Relaxed structures from a DFT study of these cases:
- the reaction MoCl5 → MoCl4* + Cl* at a full inhibitor layer of aniline (bound by aniline + OH* → C6H6N* + H2O; 2.7 per nm²), less one molecule per cell, on amorphous TiO2 with 4.1 OH per nm²
- the reaction O-H* + MoCl5 → O-MoCl4* + HCl at a full inhibitor layer of aniline (bound by aniline + OH* → C6H6N* + H2O; 2.7 per nm²), less one molecule per cell, on amorphous TiO2 with 4.1 OH per nm²
- MoCl5 adsorbed on a full inhibitor layer of aniline (bound by aniline + OH* → C6H6N* + H2O; 2.7 per nm²), less one molecule per cell, on amorphous TiO2 with 4.1 OH per nm²
- the reaction O-H* + MoCl5 → O-MoCl4* + HCl at a full inhibitor layer of aniline (bound by aniline + OH* → C6H6N* + H2O; 2.7 per nm²) on amorphous TiO2 with 4.1 OH per nm²
- the reaction [C6H6N]* + MoCl5 → Cl* + [C6H6N]MoCl4 at a full inhibitor layer of aniline (bound by aniline + OH* → C6H6N* + H2O; 2.7 per nm²), less one molecule per cell, on amorphous TiO2 with 4.1 OH per nm²
- the reaction [C6H6N]* + MoCl5 → Cl* + [C6H6N]MoCl4 at a full inhibitor layer of aniline (bound by aniline + OH* → C6H6N* + H2O; 2.7 per nm²) on amorphous TiO2 with 4.1 OH per nm²
- the reaction MoCl5 → MoCl4* + Cl* at a full inhibitor layer of aniline (bound by aniline + OH* → C6H6N* + H2O; 2.7 per nm²) on amorphous TiO2 with 4.1 OH per nm²
- MoCl5 adsorbed on a full inhibitor layer of aniline (bound by aniline + OH* → C6H6N* + H2O; 2.7 per nm²) on amorphous TiO2 with 4.1 OH per nm²

They can include metastable forms and reference structures, such as a clean host or a free molecule. Learned potentials proposed many of the starting structures, and made any amorphous part.

A slab (C18ClH20N3O71Ti36), relaxed in r2SCAN+rVV10 with the first 47 atoms held:
149
Lattice="13 0 0 -6.5 11.2583 0 0 0 30" pbc="T T F"
O 7.145 3.862 6
O -3.152 5.491 6.403
O 4.19 3.112 6.476
O 3.922 0.177 6.751
Ti 8.773 4.061 6.781
O -2.293 8.465 6.923
O 9.6 2.466 7.042
Ti 5.65 3.967 7.07
Ti -2.344 6.75 7.475
Ti 3.905 1.723 7.724
O 5.365 5.664 7.66
Ti -2.189 10.043 7.885
O -0.652 6.258 7.987
Ti 9.406 1.253 8.396
O 8.118 4.448 8.43
O 4.618 8.38 8.356
O 4.009 11.092 8.418
O 5.609 2.754 8.466
O 7.615 0.843 8.588
O 2.293 1.978 8.579
O -0.467 9.516 8.633
O -3.709 9.711 8.83
Ti 5.281 6.845 9.042
O 4.681 0.531 9.054
O -3.212 6.684 9.059
O 7.301 7.459 9.077
O 1.489 4.777 9.332
O 6.505 10.214 9.357
Ti 4.756 9.804 9.48
Ti 6.247 1.338 9.596
Ti 8.244 5.801 9.605
Ti 0.101 5.889 9.558
Ti -5.105 9.102 9.731
O 9.809 2.031 9.945
O 3.756 6.204 9.909
Ti 1.299 1.832 10.098
Ti 0.307 9.35 10.187
O 2.165 9.78 10.227
O -0.526 1.768 10.281
O 6.402 5.481 10.282
O 0.693 7.411 10.531
Ti 2.87 4.807 10.566
O -1.097 5.112 10.661
O 4.293 3.589 10.766
O 5.373 8.192 10.752
O -0.17 11.157 10.923
O 1.778 0.325 10.963
O 6.789 2.588 11.061
Ti 10.988 1.409 11.191
O 8.9 5.051 11.16
O 1.808 3.082 11.342
O -1.343 8.959 11.349
O 4.398 10.707 11.269
Ti 5.804 4.262 11.447
O -4.406 8.697 11.415
Ti -2.454 4.944 11.832
Ti 2.667 10.151 11.955
O 10.697 3.056 12.123
O 1.96 5.518 12.098
O 8.788 0.726 12.158
Ti 1.536 7.307 12.283
Ti -2.865 8.552 12.301
O 4.684 5.603 12.384
Ti 5.075 7.511 12.36
O 3.148 8.134 12.359
O -2.406 6.752 12.54
O 0.963 9.347 12.456
Ti 2.168 0.073 12.727
Ti 7.459 1.864 12.669
Ti -0.733 10.389 12.692
O -2.706 10.531 12.749
O 6.826 6.955 12.958
O 11.878 1.185 13.06
Ti 1.861 3.383 13.214
O 6.328 3.889 13.313
O 6.259 0.779 13.447
O 5.476 8.92 13.532
O -5.604 10.304 13.532
O 2.17 1.637 13.566
O -2.246 4.717 13.789
Ti -1.483 2.979 13.856
O 0.227 3.642 13.928
O 0.554 6.932 13.87
Ti 5.487 10.808 13.929
H 0.28 6.006 13.973
O -3.745 8.179 14.045
Ti 7.326 8.305 13.988
O 3.536 10.514 14.049
O 8.388 2.622 14.117
O 3.233 4.025 14.221
Ti 4.76 4.954 14.205
O -1.011 9.361 14.194
Ti -2.901 6.421 14.423
O 4.33 6.675 14.733
H 7.136 0.347 14.892
Ti 7.483 4.173 15.04
O 8.544 5.606 15.01
O 10.765 2.361 15.39
Ti -0.269 8.218 15.389
O 7.898 0.314 15.507
O -1.555 6.815 15.475
N 12.602 0.2 15.609
O 1.488 8.798 15.589
Ti 2.77 10.036 15.65
O 5.883 4.709 15.663
O 6.801 7.948 15.686
H 11.934 0.964 15.766
Ti 9.026 1.868 15.814
H -4.707 9.929 15.984
Ti 5.085 7.546 16.145
C 0.815 0.571 16.199
O 4.188 9.066 16.331
C -4.586 10.967 16.258
O 8.119 3.18 16.535
H -3.305 8.377 16.571
C 3.149 0.17 16.693
C 0.962 1.878 16.695
H 0.109 2.548 16.693
H -2.506 10.749 16.708
N 9.748 0.329 17.086
C 3.302 1.485 17.117
C 2.194 2.327 17.141
H 10.752 0.252 17.235
N -0.746 8.751 17.188
H 4.267 1.849 17.449
H 2.293 3.347 17.495
C -3.071 8.169 17.607
H 0.054 9.115 17.703
H 7.24 0.931 17.901
H 7.929 7.606 18.095
C -1.757 8.362 18.06
Cl 4.929 6.585 18.151
C 2.581 11.119 18.257
C -4.067 7.753 18.474
C 7.77 0.251 18.556
H 4.254 9.922 18.891
C 3.247 10.246 19.128
C -1.487 8.145 19.42
C 0.651 11.044 19.708
C -3.786 7.534 19.819
H -0.474 8.279 19.781
H 6.137 0.098 19.927
C -2.491 7.739 20.285
C 2.621 9.793 20.279
H 8.431 7.21 20.493
C 1.323 10.191 20.577
H 3.153 9.121 20.941
H -2.257 7.57 21.329
H 0.835 9.838 21.477

A slab (C18Cl5H21MoN3O72Ti36, net moment 1 μB), relaxed in r2SCAN+rVV10 with the first 47 atoms held:
156
Lattice="13 0 0 -6.5 11.2583 0 0 0 30" pbc="T T F"
O 7.145 3.862 6
O -3.152 5.491 6.403
O 4.19 3.112 6.476
O 3.922 0.177 6.751
Ti 8.773 4.061 6.781
O -2.293 8.465 6.923
O 9.6 2.466 7.042
Ti 5.65 3.967 7.07
Ti -2.344 6.75 7.475
Ti 3.905 1.723 7.724
O 5.365 5.664 7.66
Ti -2.189 10.043 7.885
O -0.652 6.258 7.987
Ti 9.406 1.253 8.396
O 8.118 4.448 8.43
O 4.618 8.38 8.356
O 4.009 11.092 8.418
O 5.609 2.754 8.466
O 7.615 0.843 8.588
O 2.293 1.978 8.579
O -0.467 9.516 8.633
O -3.709 9.711 8.83
Ti 5.281 6.845 9.042
O 4.681 0.531 9.054
O -3.212 6.684 9.059
O 7.301 7.459 9.077
O 1.489 4.777 9.332
O 6.505 10.214 9.357
Ti 4.756 9.804 9.48
Ti 6.247 1.338 9.596
Ti 8.244 5.801 9.605
Ti 0.101 5.889 9.558
Ti -5.105 9.102 9.731
O 9.809 2.031 9.945
O 3.756 6.204 9.909
Ti 1.299 1.832 10.098
Ti 0.307 9.35 10.187
O 2.165 9.78 10.227
O -0.526 1.768 10.281
O 6.402 5.481 10.282
O 0.693 7.411 10.531
Ti 2.87 4.807 10.566
O -1.097 5.112 10.661
O 4.293 3.589 10.766
O 5.373 8.192 10.752
O -0.17 11.157 10.923
O 1.778 0.325 10.963
O 6.778 2.559 11.081
O 8.893 5.016 11.146
Ti 10.994 1.429 11.207
O -1.401 8.991 11.222
O 1.792 3.111 11.303
O 4.377 10.729 11.285
Ti 5.807 4.258 11.445
O -4.398 8.805 11.433
Ti -2.459 4.938 11.826
Ti 2.664 10.128 11.956
O 1.955 5.512 12.119
O 8.756 0.706 12.186
O 10.696 3.05 12.157
Ti 1.506 7.301 12.302
Ti -2.829 8.578 12.31
O 4.685 5.588 12.362
Ti 5.085 7.509 12.372
O 3.107 8.13 12.355
O 0.919 9.342 12.415
O -2.49 6.76 12.486
Ti -0.755 10.427 12.594
Ti 2.149 0.058 12.719
Ti 7.444 1.841 12.697
O -2.677 10.601 12.751
O 6.8 7.017 12.977
O 11.918 1.195 13.137
Ti 1.872 3.441 13.176
O 6.317 3.877 13.318
O 2.228 1.679 13.435
O 6.245 0.723 13.474
O 5.411 8.969 13.51
O -5.625 10.373 13.625
O -2.197 4.776 13.775
O -1.186 8.991 13.823
Ti -1.45 3.009 13.892
O 0.52 6.867 13.913
O 0.279 3.662 13.964
H 0.28 5.931 14.029
O -3.808 8.187 14.036
Ti 7.282 8.384 14.047
Ti 5.386 10.805 13.99
O 8.376 2.622 14.123
O 3.231 4.013 14.243
Ti 4.748 4.949 14.189
O 3.466 10.505 14.15
Ti -2.983 6.451 14.385
O 4.303 6.664 14.654
Ti 7.463 4.168 15.044
O 8.5 5.618 14.97
H 7.041 0.399 15.068
H 1.175 1.435 15.242
Ti -0.421 8.213 15.225
O 1.3 8.945 15.316
O 10.781 2.475 15.401
O -1.711 6.905 15.533
O 7.845 0.403 15.617
O 5.854 4.698 15.673
O 6.707 7.985 15.695
Ti 2.606 10.075 15.749
Ti 9.055 1.914 15.809
N 5.843 10.919 15.851
Ti 4.976 7.509 16.145
C 1.39 0.901 16.152
H 5.316 10.167 16.304
H 3.283 1.841 16.44
O 8.149 3.247 16.534
O 3.924 8.935 16.453
Cl -1.341 9.979 16.589
C -6.033 11.224 16.614
O 9.853 0.445 16.838
H 10.826 0.491 16.806
C 2.562 1.14 16.847
H 1.261 7.679 17.235
H 2.508 5.912 17.406
N 0.32 7.343 17.441
C 1.618 5.332 17.627
H 5.42 5.579 17.566
C 0.364 5.965 17.62
N 4.969 6.476 17.745
C -5.802 10.587 17.843
C -0.79 5.215 17.9
H -1.756 5.697 17.884
H 2.697 3.541 18.046
C 1.721 4.005 17.988
C 2.793 0.509 18.064
C -0.674 3.876 18.224
H 6.482 9.862 18.221
C 0.578 3.27 18.295
Cl 1.385 9.957 18.308
H -1.565 3.305 18.455
Cl -2.78 7.959 18.496
H 3.702 0.697 18.621
H 0.667 2.232 18.589
C -4.653 10.876 18.564
Mo -0.628 8.703 18.667
H 3.846 8.619 18.855
C 4.501 6.579 19.05
C 3.917 7.764 19.515
H -4.475 10.381 19.511
H 5.049 4.563 19.572
C 4.588 5.482 19.92
Cl -1.184 10.373 20.197
Cl 0.06 7.388 20.366
C 3.418 7.838 20.805
H 2.96 8.76 21.142
C 4.09 5.569 21.211
C 3.497 6.742 21.662
H 4.164 4.71 21.867
H 3.101 6.805 22.667

A slab (C18Cl5H21MoN3O72Ti36, net moment 1 μB), relaxed in r2SCAN+rVV10 with the first 47 atoms held:
156
Lattice="13 0 0 -6.5 11.2583 0 0 0 30" pbc="T T F"
O 7.145 3.862 6
O -3.152 5.491 6.403
O 4.19 3.112 6.476
O 3.922 0.177 6.751
Ti 8.773 4.061 6.781
O -2.293 8.465 6.923
O 9.6 2.466 7.042
Ti 5.65 3.967 7.07
Ti -2.344 6.75 7.475
Ti 3.905 1.723 7.724
O 5.365 5.664 7.66
Ti -2.189 10.043 7.885
O -0.652 6.258 7.987
Ti 9.406 1.253 8.396
O 8.118 4.448 8.43
O 4.618 8.38 8.356
O 4.009 11.092 8.418
O 5.609 2.754 8.466
O 7.615 0.843 8.588
O 2.293 1.978 8.579
O -0.467 9.516 8.633
O -3.709 9.711 8.83
Ti 5.281 6.845 9.042
O 4.681 0.531 9.054
O -3.212 6.684 9.059
O 7.301 7.459 9.077
O 1.489 4.777 9.332
O 6.505 10.214 9.357
Ti 4.756 9.804 9.48
Ti 6.247 1.338 9.596
Ti 8.244 5.801 9.605
Ti 0.101 5.889 9.558
Ti -5.105 9.102 9.731
O 9.809 2.031 9.945
O 3.756 6.204 9.909
Ti 1.299 1.832 10.098
Ti 0.307 9.35 10.187
O 2.165 9.78 10.227
O -0.526 1.768 10.281
O 6.402 5.481 10.282
O 0.693 7.411 10.531
Ti 2.87 4.807 10.566
O -1.097 5.112 10.661
O 4.293 3.589 10.766
O 5.373 8.192 10.752
O -0.17 11.157 10.923
O 1.778 0.325 10.963
O 6.793 2.573 11.108
Ti 10.989 1.424 11.198
O 8.912 5.057 11.166
O 1.805 3.086 11.331
O -1.371 8.973 11.29
O 4.385 10.736 11.265
Ti 5.808 4.241 11.432
O -4.361 8.727 11.412
Ti -2.445 4.956 11.848
Ti 2.659 10.168 11.974
O 1.928 5.52 12.094
O 8.785 0.761 12.188
O 10.679 3.051 12.156
O 4.633 5.589 12.297
Ti 1.517 7.304 12.284
O 3.114 8.138 12.295
Ti -2.826 8.575 12.336
Ti 5.046 7.509 12.357
O 0.93 9.37 12.452
O -2.405 6.76 12.553
Ti -0.737 10.454 12.619
Ti 2.149 0.067 12.727
O -2.684 10.601 12.735
Ti 7.497 1.903 12.759
O 6.766 6.93 12.998
O 11.946 1.188 13.105
Ti 1.806 3.383 13.205
O 6.226 3.9 13.35
O 6.275 0.761 13.469
O 5.468 8.94 13.479
O 2.112 1.636 13.573
O -5.566 10.292 13.569
O -2.219 4.739 13.808
Ti -1.524 2.966 13.891
O 0.531 6.909 13.896
O 3.488 10.423 13.939
Ti 5.443 10.79 13.914
O 0.198 3.652 13.953
H 0.268 5.979 13.997
Ti 7.278 8.294 14.035
O -1.172 9.165 13.993
Ti 4.635 5.009 14.102
O -3.803 8.137 14.057
O 8.309 2.703 14.218
O 3.158 4.01 14.239
Ti -2.925 6.421 14.439
O 4.109 6.727 14.502
H 7.191 0.463 14.908
Ti 7.336 4.266 15.015
O 8.558 5.552 15.023
O 10.632 2.32 15.341
Ti -0.349 8.256 15.262
O 7.966 0.379 15.496
H 0.864 1.802 15.488
O 1.362 8.924 15.455
O 5.804 5.131 15.557
O -1.634 6.892 15.555
Ti 2.783 10.01 15.595
O 6.692 7.908 15.698
N 5.826 10.913 15.747
Ti 4.982 7.27 16.049
Ti 9.008 1.888 16.062
H 5.468 10.024 16.115
H 2.212 6.408 16.199
H -3.3 8.799 16.248
O 4.037 8.848 16.237
C 0.651 1.54 16.514
O 7.616 3.144 16.533
C -0.121 0.402 16.773
O 9.736 0.209 16.889
H -0.072 5.89 17.008
N -0.8 9.169 17.027
H 1.778 3.16 17.338
C 2.036 6.22 17.254
C -3.18 8.956 17.311
H 10.554 0.286 17.402
H 0.031 9.499 17.513
C 1.175 2.285 17.555
C 0.756 5.936 17.708
N 4.403 6.48 17.692
H 7.762 8.692 17.752
C -1.882 9.218 17.825
C 12.66 0.021 18.109
C 3.126 6.22 18.145
Cl 9.828 2.877 18.172
C -4.26 8.917 18.156
Cl 7.6 5.609 18.309
H 5.136 6.165 18.327
H 5.598 10.373 18.322
Cl 5.075 3.41 18.448
Cl 7.121 0.89 18.648
Mo 7.342 3.249 18.572
C 0.939 1.915 18.877
C 0.182 0.782 19.147
C 0.521 5.659 19.052
C -1.743 9.515 19.212
H -0.48 5.428 19.393
C 2.881 5.919 19.495
C -4.1 9.159 19.527
H -0.758 9.747 19.598
H 1.35 2.508 19.685
C 1.595 5.651 19.937
C -2.838 9.472 20.042
H -0.003 0.482 20.171
H 3.716 5.898 20.187
H -4.957 9.108 20.186
Cl 7.832 3.438 20.776
H 1.431 5.425 20.984
H -2.72 9.676 21.099

A slab (C18Cl5H21MoN3O72Ti36, net moment 1 μB), relaxed in r2SCAN+rVV10 with the first 47 atoms held:
156
Lattice="13 0 0 -6.5 11.2583 0 0 0 30" pbc="T T F"
O 7.145 3.862 6
O -3.152 5.491 6.403
O 4.19 3.112 6.476
O 3.922 0.177 6.751
Ti 8.773 4.061 6.781
O -2.293 8.465 6.923
O 9.6 2.466 7.042
Ti 5.65 3.967 7.07
Ti -2.344 6.75 7.475
Ti 3.905 1.723 7.724
O 5.365 5.664 7.66
Ti -2.189 10.043 7.885
O -0.652 6.258 7.987
Ti 9.406 1.253 8.396
O 8.118 4.448 8.43
O 4.618 8.38 8.356
O 4.009 11.092 8.418
O 5.609 2.754 8.466
O 7.615 0.843 8.588
O 2.293 1.978 8.579
O -0.467 9.516 8.633
O -3.709 9.711 8.83
Ti 5.281 6.845 9.042
O 4.681 0.531 9.054
O -3.212 6.684 9.059
O 7.301 7.459 9.077
O 1.489 4.777 9.332
O 6.505 10.214 9.357
Ti 4.756 9.804 9.48
Ti 6.247 1.338 9.596
Ti 8.244 5.801 9.605
Ti 0.101 5.889 9.558
Ti -5.105 9.102 9.731
O 9.809 2.031 9.945
O 3.756 6.204 9.909
Ti 1.299 1.832 10.098
Ti 0.307 9.35 10.187
O 2.165 9.78 10.227
O -0.526 1.768 10.281
O 6.402 5.481 10.282
O 0.693 7.411 10.531
Ti 2.87 4.807 10.566
O -1.097 5.112 10.661
O 4.293 3.589 10.766
O 5.373 8.192 10.752
O -0.17 11.157 10.923
O 1.778 0.325 10.963
O 6.779 2.56 11.081
O 8.893 5.018 11.147
Ti 10.995 1.43 11.208
O -1.4 8.99 11.222
O 1.792 3.112 11.303
O 4.378 10.729 11.284
Ti 5.807 4.258 11.445
O -4.397 8.802 11.432
Ti -2.458 4.939 11.827
Ti 2.665 10.127 11.955
O 1.954 5.511 12.12
O 8.756 0.705 12.186
O 10.696 3.051 12.158
Ti 1.504 7.302 12.304
Ti -2.828 8.579 12.308
O 4.684 5.588 12.36
Ti 5.084 7.51 12.373
O 3.106 8.13 12.354
O 0.919 9.342 12.416
O -2.487 6.762 12.486
Ti -0.754 10.429 12.595
Ti 2.15 0.06 12.72
Ti 7.445 1.84 12.696
O -2.676 10.601 12.748
O 6.798 7.015 12.978
O 11.919 1.195 13.137
Ti 1.874 3.443 13.176
O 6.314 3.876 13.318
O 2.235 1.681 13.432
O 6.245 0.724 13.475
O 5.414 8.97 13.506
O -5.623 10.375 13.625
O -2.19 4.779 13.775
O -1.185 8.996 13.828
Ti -1.449 3.01 13.893
O 0.518 6.871 13.915
O 0.281 3.66 13.965
H 0.276 5.936 14.032
O -3.809 8.187 14.035
Ti 7.282 8.383 14.046
Ti 5.39 10.805 13.99
O 8.376 2.624 14.12
O 3.468 10.503 14.149
O 3.231 4.016 14.246
Ti 4.747 4.952 14.187
Ti -2.98 6.454 14.385
O 4.301 6.668 14.649
Ti 7.461 4.169 15.041
O 8.501 5.614 14.959
H 7.042 0.4 15.068
H 1.156 1.448 15.231
Ti -0.422 8.22 15.231
O 1.3 8.948 15.319
O 10.781 2.478 15.401
O -1.712 6.911 15.537
O 7.847 0.404 15.613
O 5.854 4.706 15.671
O 6.707 7.983 15.693
Ti 2.61 10.076 15.747
Ti 9.054 1.916 15.807
N 5.847 10.918 15.851
C 1.381 0.922 16.142
Ti 4.975 7.506 16.144
H 5.326 10.164 16.307
H 3.265 1.881 16.417
O 8.146 3.248 16.531
O 3.927 8.934 16.451
Cl -1.342 9.986 16.597
C -6.031 11.236 16.611
O 9.856 0.445 16.833
H 10.829 0.491 16.8
C 2.553 1.175 16.831
H 1.253 7.691 17.251
H 2.488 5.92 17.43
N 0.31 7.363 17.458
C 1.594 5.345 17.648
H 5.402 5.571 17.564
C 0.345 5.985 17.64
N 4.962 6.472 17.744
C -5.789 10.607 17.842
C -0.814 5.242 17.917
H -1.777 5.73 17.902
C 1.689 4.015 18.002
C 2.795 0.553 18.05
H 2.661 3.545 18.06
C -0.707 3.901 18.234
H 6.507 9.874 18.225
C 0.541 3.285 18.303
Cl 1.399 9.968 18.307
H -1.603 3.335 18.462
Cl -2.775 7.993 18.55
H 3.704 0.752 18.604
H 0.623 2.245 18.592
C -4.64 10.911 18.557
Mo -0.621 8.733 18.688
H 3.906 8.642 18.872
C 4.491 6.579 19.048
H 4.968 4.54 19.549
C 3.944 7.777 19.522
H -4.453 10.422 19.505
C 4.535 5.47 19.905
Cl -1.162 10.424 20.2
Cl 0.08 7.432 20.391
C 3.438 7.852 20.81
C 4.029 5.556 21.193
H 3.01 8.785 21.156
C 3.473 6.744 21.653
H 4.067 4.687 21.838
H 3.071 6.809 22.656

A slab (C18Cl4H20MoN3O72Ti36, net moment 1 μB), relaxed in r2SCAN+rVV10 with the first 47 atoms held:
154
Lattice="13 0 0 -6.5 11.2583 0 0 0 30" pbc="T T F"
O 7.145 3.862 6
O -3.152 5.491 6.403
O 4.19 3.112 6.476
O 3.922 0.177 6.751
Ti 8.773 4.061 6.781
O -2.293 8.465 6.923
O 9.6 2.466 7.042
Ti 5.65 3.967 7.07
Ti -2.344 6.75 7.475
Ti 3.905 1.723 7.724
O 5.365 5.664 7.66
Ti -2.189 10.043 7.885
O -0.652 6.258 7.987
Ti 9.406 1.253 8.396
O 8.118 4.448 8.43
O 4.618 8.38 8.356
O 4.009 11.092 8.418
O 5.609 2.754 8.466
O 7.615 0.843 8.588
O 2.293 1.978 8.579
O -0.467 9.516 8.633
O -3.709 9.711 8.83
Ti 5.281 6.845 9.042
O 4.681 0.531 9.054
O -3.212 6.684 9.059
O 7.301 7.459 9.077
O 1.489 4.777 9.332
O 6.505 10.214 9.357
Ti 4.756 9.804 9.48
Ti 6.247 1.338 9.596
Ti 8.244 5.801 9.605
Ti 0.101 5.889 9.558
Ti -5.105 9.102 9.731
O 9.809 2.031 9.945
O 3.756 6.204 9.909
Ti 1.299 1.832 10.098
Ti 0.307 9.35 10.187
O 2.165 9.78 10.227
O -0.526 1.768 10.281
O 6.402 5.481 10.282
O 0.693 7.411 10.531
Ti 2.87 4.807 10.566
O -1.097 5.112 10.661
O 4.293 3.589 10.766
O 5.373 8.192 10.752
O -0.17 11.157 10.923
O 1.778 0.325 10.963
O 6.795 2.559 11.113
Ti 10.981 1.442 11.207
O 8.901 5.037 11.157
O 1.805 3.099 11.315
O -1.376 8.975 11.272
O 4.392 10.747 11.255
Ti 5.816 4.226 11.427
O -4.392 8.807 11.444
Ti -2.452 4.959 11.837
Ti 2.676 10.182 11.962
O 1.941 5.51 12.105
O 8.807 0.762 12.169
O 10.7 3.065 12.169
O 4.657 5.594 12.289
Ti 1.527 7.31 12.267
O 3.12 8.122 12.273
Ti -2.817 8.609 12.315
Ti 5.066 7.512 12.363
O 0.93 9.355 12.446
O -2.467 6.782 12.51
Ti -0.701 10.483 12.635
Ti 2.158 0.069 12.73
Ti 7.513 1.89 12.773
O -2.659 10.625 12.752
O 6.795 6.955 12.998
O 11.893 1.195 13.178
Ti 1.833 3.433 13.183
O 6.194 3.871 13.353
O 5.513 8.977 13.443
O 6.324 0.733 13.497
O 2.174 1.67 13.503
O -5.571 10.381 13.695
O -2.184 4.793 13.785
Ti -1.506 3.018 13.929
O 0.226 3.684 13.934
H 0.23 5.919 13.927
O 0.495 6.852 13.863
O 3.483 10.363 13.882
Ti 7.302 8.335 14.021
O -1.181 9.121 13.985
Ti 5.415 10.801 13.965
O 8.389 2.754 14.134
Ti 4.669 5.012 14.089
O -3.789 8.197 14.058
O 3.161 4.051 14.26
Ti -2.943 6.458 14.409
O 4.165 6.764 14.457
Ti 7.374 4.282 15
O 8.578 5.624 15.021
H 0.949 1.552 15.224
Ti -0.346 8.173 15.187
O 1.37 8.872 15.339
O 10.735 2.555 15.483
O 5.824 5.192 15.546
Ti 2.767 9.931 15.53
O -1.662 6.897 15.573
O 6.726 7.948 15.697
N 5.61 11.032 15.848
O 8.577 0.376 15.869
Ti 5.043 7.27 16.013
H -3.077 9.201 16.039
Ti 9.038 2.078 16.058
H 2.453 5.975 16.15
O 4.086 8.837 16.197
C 0.674 1.571 16.267
H 5.276 10.187 16.322
O 7.743 3.327 16.466
C -0.268 0.65 16.73
H 2.017 3.164 16.746
H 0.092 5.816 16.827
C 1.29 2.459 17.134
N -0.659 9.031 17.075
C -3.015 9.457 17.09
C 2.177 6.163 17.183
H -5.095 9.848 17.299
C 0.845 6.092 17.559
H 0.183 9.083 17.647
N 4.494 6.546 17.735
C -1.748 9.416 17.742
C -4.133 9.827 17.795
O 9.559 1.811 17.937
C 12.452 0.609 18.105
C 3.178 6.443 18.133
H 10.433 2.125 18.206
C 0.987 2.439 18.491
H 5.15 6.504 18.508
Cl 2.554 10.034 18.474
H 5.242 11.138 18.481
Cl 6.629 1.699 18.885
C 0.463 6.312 18.882
C 0.075 1.502 18.969
C -1.663 9.79 19.117
C -4.035 10.179 19.148
H 1.462 3.139 19.168
H -0.58 6.256 19.166
Mo 8.554 0.756 19.529
C 2.784 6.623 19.471
H -0.697 9.766 19.611
H -4.925 10.471 19.69
C 1.447 6.569 19.833
C -2.793 10.164 19.799
H -0.159 1.464 20.027
H 3.541 6.837 20.219
Cl 10.019 1.87 20.847
H -2.721 10.449 20.841
H 1.171 6.735 20.868
Cl 1.103 10.86 21.312
